Relaxed crystal structures

OF2 (Pnma), relaxed in rev-vdW-DF2:
{"group": "Pnma", "cell": {"a": 9.9, "b": 3.273, "c": 5.616}, "sites": [["O", "4c", 0.1214, 0.25, 0.0898], ["F", "4c", 0.0474, 0.25, 0.3077], ["F", "4c", 0.2591, 0.25, 0.1625]]}

TiOF2 (P4mm), relaxed in rev-vdW-DF2:
{"group": "P4mm", "cell": {"a": 3.895, "c": 3.813}, "sites": [["Ti", "1a", 0, 0, 0.035], ["O", "1a", 0, 0, 0.4746], ["F", "2c", 0.5, 0, -0.0254]]}

SnOF2 (Imma), relaxed in rev-vdW-DF2:
{"group": "Imma", "cell": {"a": 5.892, "b": 7.223, "c": 5.613}, "sites": [["Sn", "4a", 0, 0, 0], ["O", "4e", 0, 0.25, 0.1282], ["F", "8g", 0.25, -0.0662, 0.25]]}

Cd2OF2 (P-4m2), relaxed in rev-vdW-DF2:
{"group": "P-4m2", "cell": {"a": 3.667, "c": 5.481}, "sites": [["Cd", "2g", 0, 0.5, 0.2393], ["O", "1a", 0, 0, 0], ["F", "1c", 0.5, 0.5, 0.5], ["F", "1d", 0, 0, 0.5]]}

GaOF (Pmn21), relaxed in rev-vdW-DF2:
{"group": "Pmn2_1", "cell": {"a": 3.077, "b": 4.523, "c": 4.658}, "sites": [["Ga", "2a", 0, 0.8004, 0], ["O", "2a", 0, 0.0552, 0.3207], ["F", "2a", 0, 0.4474, 0.7172]]}

Cd2OF2 (Cc), relaxed in rev-vdW-DF2:
{"group": "Ia", "cell": {"a": 7.926, "b": 6.226, "c": 6.087, "beta": 93.36}, "sites": [["Cd", "4a", 0.355, -0.0599, 0.29], ["Cd", "4a", 0.6297, -0.0085, 0.7287], ["O", "4a", 0.3764, 0.8799, 0.6538], ["F", "4a", 0.218, 0.3344, 0.5566], ["F", "4a", 0.5735, 0.1616, 0.3541]]}

CdZnOF2 (R3m), relaxed in rev-vdW-DF2:
{"group": "R3m", "cell": {"a": 3.413, "c": 20.818}, "sites": [["Cd", "3a", 0, 0, 0], ["Zn", "3a", 0, 0, 0.4966], ["O", "3a", 0, 0, 0.1611], ["F", "3a", 0, 0, 0.3826], ["F", "3a", 0, 0, 0.6145]]}

Zn2OF2 (R3m), relaxed in rev-vdW-DF2:
{"group": "R3m", "cell": {"a": 3.258, "c": 21.012}, "sites": [["Zn", "3a", 0, 0, 0], ["Zn", "3a", 0, 0, 0.497], ["O", "3a", 0, 0, 0.1616], ["F", "3a", 0, 0, 0.3756], ["F", "3a", 0, 0, 0.6221]]}

Cd2OF2 (C2/c), relaxed in rev-vdW-DF2:
{"group": "I2/a", "cell": {"a": 8.704, "b": 5.718, "c": 6.008, "beta": 92.33}, "sites": [["Cd", "8f", 0.3554, 0.0251, 0.2789], ["O", "4e", 0.25, 0.2869, 0.5], ["F", "8f", 0.6006, 0.1667, 0.3628]]}

Zn2OF2 (C2/c), relaxed in rev-vdW-DF2:
{"group": "I2/a", "cell": {"a": 8.264, "b": 5.115, "c": 5.637, "beta": 92.38}, "sites": [["Zn", "8f", 0.3567, 0.0436, 0.2704], ["O", "4e", 0.25, 0.2684, 0.5], ["F", "8f", 0.5896, 0.1851, 0.3196]]}

CdZnOF2 (Cc), relaxed in rev-vdW-DF2:
{"group": "Ia", "cell": {"a": 8.478, "b": 5.453, "c": 5.83, "beta": 92.58}, "sites": [["Zn", "4a", 0.352, 0.0527, 0.272], ["Cd", "4a", 0.638, 0.9796, 0.7294], ["O", "4a", 0.2658, 0.2716, 0.5028], ["F", "4a", 0.585, 0.1436, 0.3463], ["F", "4a", 0.393, 0.7909, 0.6947]]}

CdZnOF2 (C2), relaxed in rev-vdW-DF2:
{"group": "I2", "cell": {"a": 8.457, "b": 5.439, "c": 5.743, "beta": 92.54}, "sites": [["Zn", "4c", 0.1004, 0.05, 0.279], ["Cd", "4c", 0.3917, 0.9907, 0.7184], ["O", "2b", 0, 0.2776, 0.5], ["O", "2a", 0, 0.2025, 0], ["F", "4c", 0.3359, 0.2055, 0.3412], ["F", "4c", 0.1444, 0.8551, 0.6292]]}
